Relaxed structures from a DFT study of an adlayer of CH3O on Al-terminated RuAl(100)

They can include metastable forms and reference structures, such as a clean host or a free molecule. Learned potentials proposed many of the starting structures, and made any amorphous part.

A slab (Al48C10H30O10Ru36), relaxed in rev-vdW-DF2 with the first 48 atoms held:
134
Lattice="10.7907 0 0 -4.1503 9.9606 0 0 0 27.5" pbc="T T F"
Al 0 0 6
Al 4.15 0.83 6
Al 8.3 1.66 6
Al 1.66 2.49 6
Al 5.81 3.32 6
Al -0.83 4.15 6
Al 3.32 4.98 6
Al 7.471 5.81 6
Al 0.83 6.64 6
Al 4.98 7.471 6
Al -1.66 8.3 6
Al 2.49 9.131 6
Ru 2.075 0.415 7.496
Ru 6.225 1.245 7.496
Ru -0.415 2.075 7.496
Ru 3.735 2.905 7.496
Ru 7.886 3.735 7.496
Ru 1.245 4.565 7.496
Ru 5.395 5.395 7.496
Ru -1.245 6.225 7.496
Ru 2.905 7.056 7.496
Ru 7.055 7.886 7.496
Ru 0.415 8.716 7.496
Ru 4.565 9.546 7.496
Al 0 0 8.993
Al 4.15 0.83 8.993
Al 8.3 1.66 8.993
Al 1.66 2.49 8.993
Al 5.81 3.32 8.993
Al -0.83 4.15 8.993
Al 3.32 4.98 8.993
Al 7.471 5.81 8.993
Al 0.83 6.64 8.993
Al 4.98 7.471 8.993
Al -1.66 8.3 8.993
Al 2.49 9.131 8.993
Ru 2.075 0.415 10.489
Ru 6.225 1.245 10.489
Ru -0.415 2.075 10.489
Ru 3.735 2.905 10.489
Ru 7.886 3.735 10.489
Ru 1.245 4.565 10.489
Ru 5.395 5.395 10.489
Ru -1.245 6.225 10.489
Ru 2.905 7.056 10.489
Ru 7.055 7.886 10.489
Ru 0.415 8.716 10.489
Ru 4.565 9.546 10.489
Al 5.01 7.521 11.885
Al 0.038 0.019 11.992
Al 4.186 0.793 12.006
Al 8.278 1.671 12.009
Al 1.625 2.461 11.964
Al 5.77 3.328 12.001
Al -0.866 4.154 11.988
Al 3.301 4.927 11.95
Al 7.486 5.798 11.968
Al 0.868 6.645 12.001
Al -1.648 8.322 12
Al 2.469 9.136 12
Ru 2.13 0.422 13.54
Ru -0.452 2.111 13.535
Ru 3.665 2.856 13.473
Ru 7.777 3.773 13.511
Ru 1.223 4.517 13.487
Ru 5.331 5.573 13.491
Ru -1.229 6.259 13.479
Ru 3.094 6.978 13.454
Ru 7.026 7.819 13.489
Ru 4.595 9.525 13.451
Ru 6.217 1.256 13.597
Ru 0.46 8.665 13.602
Al 0.059 0.054 14.834
Al 8.309 1.683 14.944
Al 5.651 3.419 14.871
Al -0.958 4.202 14.889
Al 1.004 6.556 14.872
Al -1.694 8.313 14.932
Al 2.59 9.05 14.874
Al 1.592 2.445 14.976
Al 4.184 0.778 15.072
Al 3.268 4.893 15.079
Al 7.524 5.809 15.126
Al 5.206 7.854 15.466
O 4.559 4.152 16.291
O 2.04 5.733 16.323
O -1.939 4.936 16.353
O 6.234 6.519 16.381
O 3.553 8.374 16.386
O 6.173 9.27 16.414
O 8.41 1.83 16.711
O 1.676 2.265 16.72
O -1.719 8.056 16.695
O 4.448 0.789 16.812
H -0.194 6.682 16.982
H 0.29 8.393 17.139
H 6.424 1.599 17.329
H 7.022 3.281 17.259
C -0.533 7.679 17.329
C 7.314 2.233 17.49
H -0.214 2.613 17.528
C 4.328 3.754 17.655
C 2.29 6.125 17.678
C 3.426 8.989 17.69
H 4.008 9.913 17.718
C 0.861 2.73 17.756
H 3.299 3.393 17.751
C -1.641 4.904 17.759
H 3.361 6.302 17.827
C 6.341 6.424 17.809
C 6.495 9.654 17.759
H 5.005 2.939 17.919
H -0.556 4.914 17.91
H 1.75 7.046 17.919
H 2.366 9.224 17.872
H -3.207 9.742 17.859
H -1.26 9.959 17.945
C 3.797 0.613 18.043
H 10.159 0.651 17.982
H 1.048 3.796 17.967
H 6.52 5.38 18.1
H 8.748 3.992 18.219
H 7.168 7.056 18.162
H 4.497 4.601 18.333
H -2.059 5.784 18.254
H 5.403 6.757 18.279
H 1.968 5.334 18.373
H -0.676 7.603 18.424
H 3.494 1.569 18.492
H 3.773 8.297 18.472
H 6.13 8.9 18.466
H 7.572 2.199 18.568
H 1.074 2.171 18.689
H 4.481 0.114 18.76

A slab (Al48C12H36O12Ru36), relaxed in rev-vdW-DF2 with the first 48 atoms held:
144
Lattice="10.7907 0 0 -4.1503 9.9606 0 0 0 27.5" pbc="T T F"
Al 0 0 6
Al 4.15 0.83 6
Al 8.3 1.66 6
Al 1.66 2.49 6
Al 5.81 3.32 6
Al -0.83 4.15 6
Al 3.32 4.98 6
Al 7.471 5.81 6
Al 0.83 6.64 6
Al 4.98 7.471 6
Al -1.66 8.3 6
Al 2.49 9.131 6
Ru 2.075 0.415 7.496
Ru 6.225 1.245 7.496
Ru -0.415 2.075 7.496
Ru 3.735 2.905 7.496
Ru 7.886 3.735 7.496
Ru 1.245 4.565 7.496
Ru 5.395 5.395 7.496
Ru -1.245 6.225 7.496
Ru 2.905 7.056 7.496
Ru 7.055 7.886 7.496
Ru 0.415 8.716 7.496
Ru 4.565 9.546 7.496
Al 0 0 8.993
Al 4.15 0.83 8.993
Al 8.3 1.66 8.993
Al 1.66 2.49 8.993
Al 5.81 3.32 8.993
Al -0.83 4.15 8.993
Al 3.32 4.98 8.993
Al 7.471 5.81 8.993
Al 0.83 6.64 8.993
Al 4.98 7.471 8.993
Al -1.66 8.3 8.993
Al 2.49 9.131 8.993
Ru 2.075 0.415 10.489
Ru 6.225 1.245 10.489
Ru -0.415 2.075 10.489
Ru 3.735 2.905 10.489
Ru 7.886 3.735 10.489
Ru 1.245 4.565 10.489
Ru 5.395 5.395 10.489
Ru -1.245 6.225 10.489
Ru 2.905 7.056 10.489
Ru 7.055 7.886 10.489
Ru 0.415 8.716 10.489
Ru 4.565 9.546 10.489
Al 0 0.004 11.996
Al 4.16 0.846 11.972
Al 8.3 1.653 11.985
Al 1.654 2.477 11.984
Al 5.81 3.325 11.996
Al -0.821 4.166 11.972
Al 3.32 4.974 11.985
Al 7.464 5.797 11.984
Al 0.83 6.645 11.996
Al 4.99 7.486 11.972
Al -1.66 8.294 11.985
Al 2.484 9.118 11.984
Ru 2.121 0.418 13.481
Ru 6.226 1.212 13.479
Ru -0.431 2.109 13.492
Ru 3.712 2.902 13.505
Ru 7.931 3.738 13.481
Ru 1.246 4.532 13.479
Ru 5.379 5.429 13.492
Ru -1.268 6.222 13.505
Ru 2.951 7.059 13.481
Ru 7.056 7.852 13.479
Ru 0.399 8.749 13.492
Ru 4.542 9.542 13.505
Al 0.021 0.008 14.837
Al 5.832 3.328 14.837
Al 0.851 6.648 14.837
Al 8.248 1.655 15.004
Al 3.268 4.976 15.004
Al -1.712 8.296 15.004
Al 4.151 0.871 15.093
Al 1.652 2.467 15.109
Al -0.829 4.191 15.092
Al 7.462 5.787 15.109
Al 4.981 7.511 15.093
Al 2.482 9.108 15.11
O 2.886 1.649 16.332
O 0.378 3.312 16.291
O 8.697 4.97 16.332
O 6.189 6.633 16.291
O 3.717 8.29 16.332
O 1.208 9.953 16.291
O 0.395 0.141 16.545
O 6.206 3.462 16.545
O 1.226 6.782 16.545
O 8.203 1.347 16.725
O 3.224 4.667 16.725
O -1.756 7.988 16.725
H 4.399 3.208 17.46
H -0.581 6.529 17.46
H 5.229 9.85 17.46
H 5.525 1.841 17.613
C -0.093 2.875 17.58
C 5.44 2.93 17.593
H -1.158 3.055 17.632
H 0.545 5.162 17.613
C 5.718 6.195 17.58
C 0.46 6.25 17.593
H 4.653 6.375 17.633
H 6.354 8.482 17.613
C 0.737 9.515 17.581
C 6.27 9.57 17.593
H -0.327 9.696 17.633
C 2.657 1.745 17.749
H 0.083 1.81 17.68
H 5.895 5.13 17.681
C 8.468 5.065 17.749
C 3.488 8.385 17.75
H 0.914 8.451 17.681
H 1.848 1.065 18.024
H 2.361 2.763 17.988
H 7.659 4.385 18.024
H 8.173 6.083 17.988
H 2.679 7.705 18.024
H 3.192 9.403 17.988
C 7.999 1.641 18.073
C 3.019 4.961 18.073
C -1.961 8.281 18.073
H 3.554 1.508 18.325
H 7.833 2.705 18.254
H -1.426 4.828 18.324
H 2.854 6.025 18.254
H 4.385 8.148 18.325
H -2.127 9.345 18.254
H 5.389 0.103 18.394
H 0.407 3.423 18.393
H 6.219 6.743 18.394
H 7.116 1.125 18.478
H 2.135 4.445 18.477
H -2.846 7.765 18.477
H 5.792 3.307 18.576
H 0.813 6.627 18.576
H 6.622 9.948 18.576
H 8.858 1.324 18.692
H 3.877 4.643 18.692
H -1.104 7.963 18.693

A slab (Al48C12H36O12Ru36), relaxed in rev-vdW-DF2 with the first 48 atoms held:
144
Lattice="10.7907 0 0 -4.1503 9.9606 0 0 0 27.5" pbc="T T F"
Al 0 0 6
Al 4.15 0.83 6
Al 8.3 1.66 6
Al 1.66 2.49 6
Al 5.81 3.32 6
Al -0.83 4.15 6
Al 3.32 4.98 6
Al 7.471 5.81 6
Al 0.83 6.64 6
Al 4.98 7.471 6
Al -1.66 8.3 6
Al 2.49 9.131 6
Ru 2.075 0.415 7.496
Ru 6.225 1.245 7.496
Ru -0.415 2.075 7.496
Ru 3.735 2.905 7.496
Ru 7.886 3.735 7.496
Ru 1.245 4.565 7.496
Ru 5.395 5.395 7.496
Ru -1.245 6.225 7.496
Ru 2.905 7.056 7.496
Ru 7.055 7.886 7.496
Ru 0.415 8.716 7.496
Ru 4.565 9.546 7.496
Al 0 0 8.993
Al 4.15 0.83 8.993
Al 8.3 1.66 8.993
Al 1.66 2.49 8.993
Al 5.81 3.32 8.993
Al -0.83 4.15 8.993
Al 3.32 4.98 8.993
Al 7.471 5.81 8.993
Al 0.83 6.64 8.993
Al 4.98 7.471 8.993
Al -1.66 8.3 8.993
Al 2.49 9.131 8.993
Ru 2.075 0.415 10.489
Ru 6.225 1.245 10.489
Ru -0.415 2.075 10.489
Ru 3.735 2.905 10.489
Ru 7.886 3.735 10.489
Ru 1.245 4.565 10.489
Ru 5.395 5.395 10.489
Ru -1.245 6.225 10.489
Ru 2.905 7.056 10.489
Ru 7.055 7.886 10.489
Ru 0.415 8.716 10.489
Ru 4.565 9.546 10.489
Al 4.201 0.857 11.914
Al 1.639 2.443 11.881
Al -0.823 4.196 11.905
Al 0.015 0.026 11.999
Al 8.306 1.662 11.989
Al 5.802 3.314 12.009
Al 3.324 4.982 11.986
Al 7.429 5.79 11.957
Al 0.826 6.632 12.001
Al 4.99 7.491 11.978
Al -1.665 8.299 11.985
Al 2.48 9.09 11.962
Ru 2.272 0.493 13.513
Ru 6.23 1.139 13.486
Ru -0.409 2.275 13.526
Ru 3.56 2.856 13.534
Ru 7.999 3.767 13.523
Ru 1.253 4.355 13.516
Ru 5.381 5.432 13.533
Ru -1.336 6.18 13.481
Ru 2.95 7.07 13.509
Ru 7.054 7.834 13.506
Ru 0.365 8.813 13.547
Ru 4.524 9.552 13.527
Al 0.032 0.009 14.656
Al 5.835 3.31 14.686
Al 0.835 6.622 14.667
Al 8.278 1.69 14.978
Al 3.282 5.013 14.989
Al -1.717 8.311 14.973
Al 2.474 9.067 15.149
Al 7.417 5.819 15.178
Al 4.981 7.485 15.155
Al 4.422 1.142 15.445
Al 1.438 2.12 15.501
Al -0.634 4.464 15.463
O 0.57 0.545 16.311
O 5.533 2.55 16.32
O 0.453 5.908 16.294
O 6.171 6.645 16.448
O 3.747 8.339 16.417
O 8.615 4.983 16.472
O 1.219 9.806 16.478
O 2.959 1.677 16.554
O 0.4 3.279 16.58
O 8.43 1.922 16.715
O 3.379 5.25 16.732
O -1.872 8.066 16.71
H 9.521 0.319 17.178
H 6.448 8.852 17.219
H 6.721 3.881 17.303
H 4.98 4.282 17.278
H 1.732 7.161 17.27
H 0.013 7.652 17.261
C 6.393 9.942 17.325
C 5.705 3.477 17.386
C 0.696 6.813 17.359
C 5.91 6.472 17.847
C 3.745 8.593 17.825
C -2.04 5.333 17.859
C 0.945 9.777 17.885
C 7.999 1.832 18.028
C 2.965 2 17.95
C 0.074 3.071 17.961
C 2.961 5.136 18.05
H -2.412 6.338 18.026
H 4.838 6.398 18.007
C -1.989 8.505 18.021
H 3.32 9.573 18.017
H -0.13 9.784 18.037
H 6.984 1.432 18.101
H 2.477 2.956 18.1
H -1.002 3.081 18.083
H 1.944 4.738 18.121
H -2.034 9.597 18.08
H -0.993 5.301 18.16
H 6.378 5.567 18.233
H 4.752 8.573 18.243
H 0.096 0.251 18.335
H 0.453 2.109 18.308
H 3.983 2.067 18.331
H 0.571 6.341 18.346
H 5.516 0.696 18.391
H 5.611 3 18.373
H 6.301 7.318 18.43
H 3.15 7.843 18.364
H 1.352 8.884 18.364
H 2.424 1.244 18.541
H 7.979 2.813 18.53
H 8.193 4.629 18.496
H -2.903 8.13 18.507
H 8.664 1.194 18.644
H 0.509 3.861 18.595
H 3.634 4.488 18.644
H 2.953 6.108 18.57
H -1.152 8.154 18.656

A slab (Al48C12H36O12Ru36), relaxed in rev-vdW-DF2 with the first 48 atoms held:
144
Lattice="10.7907 0 0 -4.1503 9.9606 0 0 0 27.5" pbc="T T F"
Al 0 0 6
Al 4.15 0.83 6
Al 8.3 1.66 6
Al 1.66 2.49 6
Al 5.81 3.32 6
Al -0.83 4.15 6
Al 3.32 4.98 6
Al 7.471 5.81 6
Al 0.83 6.64 6
Al 4.98 7.471 6
Al -1.66 8.3 6
Al 2.49 9.131 6
Ru 2.075 0.415 7.496
Ru 6.225 1.245 7.496
Ru -0.415 2.075 7.496
Ru 3.735 2.905 7.496
Ru 7.886 3.735 7.496
Ru 1.245 4.565 7.496
Ru 5.395 5.395 7.496
Ru -1.245 6.225 7.496
Ru 2.905 7.056 7.496
Ru 7.055 7.886 7.496
Ru 0.415 8.716 7.496
Ru 4.565 9.546 7.496
Al 0 0 8.993
Al 4.15 0.83 8.993
Al 8.3 1.66 8.993
Al 1.66 2.49 8.993
Al 5.81 3.32 8.993
Al -0.83 4.15 8.993
Al 3.32 4.98 8.993
Al 7.471 5.81 8.993
Al 0.83 6.64 8.993
Al 4.98 7.471 8.993
Al -1.66 8.3 8.993
Al 2.49 9.131 8.993
Ru 2.075 0.415 10.489
Ru 6.225 1.245 10.489
Ru -0.415 2.075 10.489
Ru 3.735 2.905 10.489
Ru 7.886 3.735 10.489
Ru 1.245 4.565 10.489
Ru 5.395 5.395 10.489
Ru -1.245 6.225 10.489
Ru 2.905 7.056 10.489
Ru 7.055 7.886 10.489
Ru 0.415 8.716 10.489
Ru 4.565 9.546 10.489
Al 4.178 0.846 11.932
Al 0.012 0.009 12.008
Al 8.305 1.66 11.983
Al 1.618 2.472 11.959
Al 5.813 3.32 11.989
Al -0.833 4.171 11.981
Al 3.32 4.979 11.977
Al 7.47 5.783 11.994
Al 0.821 6.659 12.009
Al 4.988 7.497 11.977
Al -1.661 8.287 11.982
Al 2.49 9.096 11.97
Ru 3.652 2.87 13.445
Ru 2.199 0.431 13.491
Ru 6.24 1.161 13.458
Ru -0.441 2.115 13.503
Ru 7.924 3.716 13.531
Ru 1.246 4.525 13.48
Ru 5.374 5.433 13.5
Ru -1.266 6.22 13.528
Ru 2.946 7.052 13.48
Ru 7.054 7.852 13.475
Ru 0.377 8.81 13.514
Ru 4.534 9.562 13.533
Al 5.802 3.334 14.73
Al 0.053 0.012 14.804
Al 0.846 6.651 14.833
Al 3.278 4.963 14.98
Al -1.721 8.292 15.009
Al 8.256 1.653 15.067
Al 1.607 2.462 15.118
Al -0.853 4.203 15.119
Al 7.48 5.794 15.104
Al 4.986 7.509 15.085
Al 2.484 9.039 15.115
Al 4.313 1.114 15.334
O 5.296 2.515 16.245
O 0.379 3.351 16.319
O 6.198 6.624 16.289
O 1.203 9.81 16.308
O 2.773 1.582 16.356
O 8.617 4.924 16.407
O 3.717 8.25 16.356
O 0.393 0.172 16.523
O 1.235 6.737 16.547
O 3.367 4.629 16.705
O -1.782 8.001 16.734
O 8.133 1.627 16.828
H 5.173 9.845 17.31
H -0.591 6.617 17.455
H 6.284 8.472 17.48
C 6.206 9.563 17.495
C 5.507 2.8 17.61
C -0.072 2.902 17.61
H 0.429 5.168 17.603
C 5.733 6.168 17.568
C 0.426 6.259 17.589
H 4.675 6.376 17.645
C 0.755 9.449 17.622
H 0.053 1.825 17.67
H -1.122 3.137 17.701
H 6.467 3.307 17.719
H 5.87 5.094 17.66
H -0.295 9.697 17.706
C 2.651 1.785 17.774
C 8.48 5.109 17.825
H 0.869 8.382 17.764
C 3.507 8.396 17.769
H 2.483 2.838 17.974
H 4.705 3.43 17.99
C 3.002 5.005 17.995
H 8.196 6.138 18.028
H 3.241 9.429 17.977
H 2.807 6.074 18.081
H 2.681 7.753 18.083
C -2.019 8.344 18.062
H 1.806 1.202 18.152
C 8.112 1.647 18.224
H 5.549 1.878 18.191
H 7.705 4.447 18.227
H -2.168 9.418 18.197
H 3.555 1.479 18.303
H 2.089 4.499 18.338
H 4.402 8.151 18.347
H 5.47 0.024 18.401
H 0.486 3.394 18.422
H -1.381 4.903 18.358
H 6.26 6.677 18.39
H -2.926 7.859 18.457
H 6.497 9.899 18.512
H 7.241 1.112 18.634
H 8.054 2.665 18.639
H 0.803 6.594 18.579
H 9.002 1.184 18.673
H 3.792 4.752 18.734
H -1.186 8.025 18.717

A slab (Al48C12H36O12Ru36), relaxed in rev-vdW-DF2 with the first 48 atoms held:
144
Lattice="10.7907 0 0 -4.1503 9.9606 0 0 0 27.5" pbc="T T F"
Al 0 0 6
Al 4.15 0.83 6
Al 8.3 1.66 6
Al 1.66 2.49 6
Al 5.81 3.32 6
Al -0.83 4.15 6
Al 3.32 4.98 6
Al 7.471 5.81 6
Al 0.83 6.64 6
Al 4.98 7.471 6
Al -1.66 8.3 6
Al 2.49 9.131 6
Ru 2.075 0.415 7.496
Ru 6.225 1.245 7.496
Ru -0.415 2.075 7.496
Ru 3.735 2.905 7.496
Ru 7.886 3.735 7.496
Ru 1.245 4.565 7.496
Ru 5.395 5.395 7.496
Ru -1.245 6.225 7.496
Ru 2.905 7.056 7.496
Ru 7.055 7.886 7.496
Ru 0.415 8.716 7.496
Ru 4.565 9.546 7.496
Al 0 0 8.993
Al 4.15 0.83 8.993
Al 8.3 1.66 8.993
Al 1.66 2.49 8.993
Al 5.81 3.32 8.993
Al -0.83 4.15 8.993
Al 3.32 4.98 8.993
Al 7.471 5.81 8.993
Al 0.83 6.64 8.993
Al 4.98 7.471 8.993
Al -1.66 8.3 8.993
Al 2.49 9.131 8.993
Ru 2.075 0.415 10.489
Ru 6.225 1.245 10.489
Ru -0.415 2.075 10.489
Ru 3.735 2.905 10.489
Ru 7.886 3.735 10.489
Ru 1.245 4.565 10.489
Ru 5.395 5.395 10.489
Ru -1.245 6.225 10.489
Ru 2.905 7.056 10.489
Ru 7.055 7.886 10.489
Ru 0.415 8.716 10.489
Ru 4.565 9.546 10.489
Al 4.147 0.841 12.002
Al 8.308 1.67 11.973
Al 1.677 2.49 11.993
Al 5.785 3.32 11.971
Al -0.829 4.146 11.983
Al 3.34 4.968 11.979
Al 7.477 5.81 11.98
Al 0.816 6.645 11.982
Al 4.982 7.475 11.99
Al -1.682 8.321 11.985
Al 2.475 9.131 11.983
Al -4.123 9.931 11.987
Ru 6.247 1.282 13.486
Ru -0.385 2.009 13.455
Ru 3.738 2.913 13.514
Ru 7.825 3.73 13.469
Ru 1.286 4.591 13.49
Ru 5.416 5.381 13.5
Ru -1.249 6.249 13.501
Ru 2.899 7.024 13.455
Ru 7.062 7.86 13.488
Ru 0.349 8.714 13.483
Ru 4.565 9.586 13.482
Ru 2.091 0.444 13.573
Al -0.83 4.119 14.736
Al 2.45 9.118 14.8
Al 4.982 7.494 14.9
Al 4.218 0.838 15.046
Al 1.663 2.557 15.044
Al 7.488 5.811 15.042
Al 8.366 1.711 15.125
Al 5.799 3.284 15.118
Al 3.311 5.022 15.096
Al 0.831 6.683 15.117
Al -1.682 8.25 15.091
Al 6.636 9.896 15.069
O 4.601 4.243 16.245
O 9.587 0.781 16.308
O 7.093 2.523 16.316
O 2.135 5.934 16.32
O -2.966 9.002 16.301
O -0.977 3.595 16.398
O -0.452 7.438 16.358
O 1.996 8.998 16.494
O 4.797 7.502 16.626
O 4.307 1.296 16.753
O 1.748 2.838 16.767
O 7.492 5.806 16.793
H 3.9 9.392 17.128
H 0.518 4.718 17.247
H 1.512 0.81 17.325
H -1.118 5.414 17.284
C -0.546 4.496 17.379
C 2.873 9.539 17.449
H -1.329 9.613 17.391
C -2.408 9.713 17.416
H 6.834 0.646 17.569
C 9.743 1.04 17.716
C 7.303 2.971 17.668
C 4.476 4.221 17.671
C 2.373 6.38 17.674
H -0.612 2.032 17.839
H 8.358 3.18 17.82
H 6.743 3.882 17.823
H 1.969 7.379 17.782
C -0.402 7.52 17.795
H 6.42 8.042 17.768
H 3.437 4.353 17.942
H 3.439 6.423 17.863
C 5.369 7.758 17.868
C 4.495 0.91 18.081
H 4.814 3.266 18.061
H 5.064 5.038 18.102
H 0.254 8.339 18.096
H 10.375 0.279 18.171
H 8.772 1.009 18.218
C 1.803 2.814 18.158
C 7.602 5.923 18.178
H -0.015 6.596 18.227
H -1.4 7.683 18.194
H 0.808 9.888 18.174
H 6.968 2.214 18.391
H -0.689 4.08 18.398
H 1.887 5.698 18.39
H 4.841 8.558 18.409
H 2.739 9.057 18.44
H -2.789 9.308 18.37
H 2.78 2.487 18.523
H 5.308 6.876 18.525
H 7.764 6.963 18.495
H 5.147 1.615 18.624
H 1.052 2.147 18.613
H 1.611 3.809 18.591
H 8.421 5.324 18.596
H 3.551 0.874 18.652
H 6.692 5.59 18.7

A slab (Al48C14H42O14Ru36), relaxed in rev-vdW-DF2 with the first 48 atoms held:
154
Lattice="10.7907 0 0 -4.1503 9.9606 0 0 0 27.5" pbc="T T F"
Al 0 0 6
Al 4.15 0.83 6
Al 8.3 1.66 6
Al 1.66 2.49 6
Al 5.81 3.32 6
Al -0.83 4.15 6
Al 3.32 4.98 6
Al 7.471 5.81 6
Al 0.83 6.64 6
Al 4.98 7.471 6
Al -1.66 8.3 6
Al 2.49 9.131 6
Ru 2.075 0.415 7.496
Ru 6.225 1.245 7.496
Ru -0.415 2.075 7.496
Ru 3.735 2.905 7.496
Ru 7.886 3.735 7.496
Ru 1.245 4.565 7.496
Ru 5.395 5.395 7.496
Ru -1.245 6.225 7.496
Ru 2.905 7.056 7.496
Ru 7.055 7.886 7.496
Ru 0.415 8.716 7.496
Ru 4.565 9.546 7.496
Al 0 0 8.993
Al 4.15 0.83 8.993
Al 8.3 1.66 8.993
Al 1.66 2.49 8.993
Al 5.81 3.32 8.993
Al -0.83 4.15 8.993
Al 3.32 4.98 8.993
Al 7.471 5.81 8.993
Al 0.83 6.64 8.993
Al 4.98 7.471 8.993
Al -1.66 8.3 8.993
Al 2.49 9.131 8.993
Ru 2.075 0.415 10.489
Ru 6.225 1.245 10.489
Ru -0.415 2.075 10.489
Ru 3.735 2.905 10.489
Ru 7.886 3.735 10.489
Ru 1.245 4.565 10.489
Ru 5.395 5.395 10.489
Ru -1.245 6.225 10.489
Ru 2.905 7.056 10.489
Ru 7.055 7.886 10.489
Ru 0.415 8.716 10.489
Ru 4.565 9.546 10.489
Al 5.843 3.315 11.947
Al 3.27 5.037 11.939
Al 4.177 0.84 11.988
Al 8.364 1.578 11.987
Al 1.63 2.504 11.959
Al -0.821 4.129 11.985
Al 7.432 5.82 11.992
Al 0.827 6.652 11.975
Al 4.987 7.489 11.998
Al -1.674 8.302 11.966
Al 2.551 9.129 12.009
Al 6.609 9.945 11.991
Ru 2.073 0.416 13.365
Ru 3.747 3.006 13.378
Ru 7.939 3.622 13.431
Ru 5.285 5.373 13.44
Ru 6.297 1.238 13.474
Ru 1.231 4.582 13.457
Ru -1.286 6.302 13.455
Ru 2.871 7.065 13.537
Ru 0.438 8.725 13.47
Ru -0.383 1.991 13.564
Ru 7.04 7.951 13.613
Ru 4.668 9.437 13.671
Al 7.429 5.657 14.739
Al -0.845 4.279 14.846
Al 4.251 1.024 14.886
Al 1.773 2.515 14.867
Al 5.882 3.349 14.904
Al 8.306 1.502 15.001
Al 2.455 9.154 15.025
Al 0.63 6.691 15.102
Al 2.988 4.959 15.245
Al 4.804 7.359 15.218
Al -1.452 8.564 15.184
O 0.436 1.435 15.849
O 3.185 0.213 16.136
O 4.948 2.347 16.142
O 6.836 4.496 16.142
O -3.148 8.502 16.076
O 4.382 5.736 16.215
O 1.71 5.853 16.349
O 2.597 3.416 16.377
O -1.01 4.945 16.502
O -0.458 7.601 16.456
Al 6.142 9.758 16.512
H 0.632 3.349 16.64
H -0.986 2.7 16.667
H -2.317 6.682 16.679
H 6.683 6.766 16.717
C 0.057 2.442 16.8
O 2.02 9.299 16.753
O 8.722 0.994 16.869
C 7.606 7.323 16.895
O 5.108 8.232 16.979
H 6.567 1.707 17.202
C 5.501 1.871 17.344
H 8.215 3.507 17.3
H 3.12 7.002 17.305
C 2.695 0.544 17.43
H 2.08 1.425 17.371
H 4.859 4.175 17.443
C 7.401 4.218 17.41
C 2.103 6.654 17.441
H 1.487 7.524 17.435
C 4.774 5.253 17.497
H 5.051 0.916 17.565
H 0.224 2.055 17.805
C 2.58 3.467 17.811
C -0.653 4.875 17.845
H 5.724 5.681 17.795
H -2.094 9.707 17.776
H 7.79 5.135 17.863
C -0.438 7.908 17.856
H 0.417 5.058 17.994
H 7.617 7.611 17.953
H 0.135 8.822 18.03
H 6.661 3.807 18.1
H 2.539 4.497 18.149
C 2.481 9.33 18.068
H 3.554 9.378 18.088
H 3.499 0.718 18.151
C 8.608 1.435 18.243
H 5.326 2.558 18.189
H 1.714 2.97 18.249
H 3.471 2.99 18.23
H -1.448 8.058 18.238
O -4.031 9.896 18.188
H -0.882 3.903 18.317
H 4.041 5.507 18.268
H -1.215 5.614 18.437
H 1.999 6.131 18.41
H 0 7.103 18.443
C 5.079 7.911 18.393
H 7.605 1.786 18.48
H 9.301 2.244 18.488
H 6.243 0.228 18.64
H 4.189 7.337 18.644
H 5.965 7.348 18.714
H 2.175 8.457 18.671
H 8.84 0.616 18.923
H 5.065 8.821 18.99
C 0.426 0.283 19.478
H 1.503 0.127 19.711
H 0.211 1.351 19.719
H 6.498 9.64 20.224
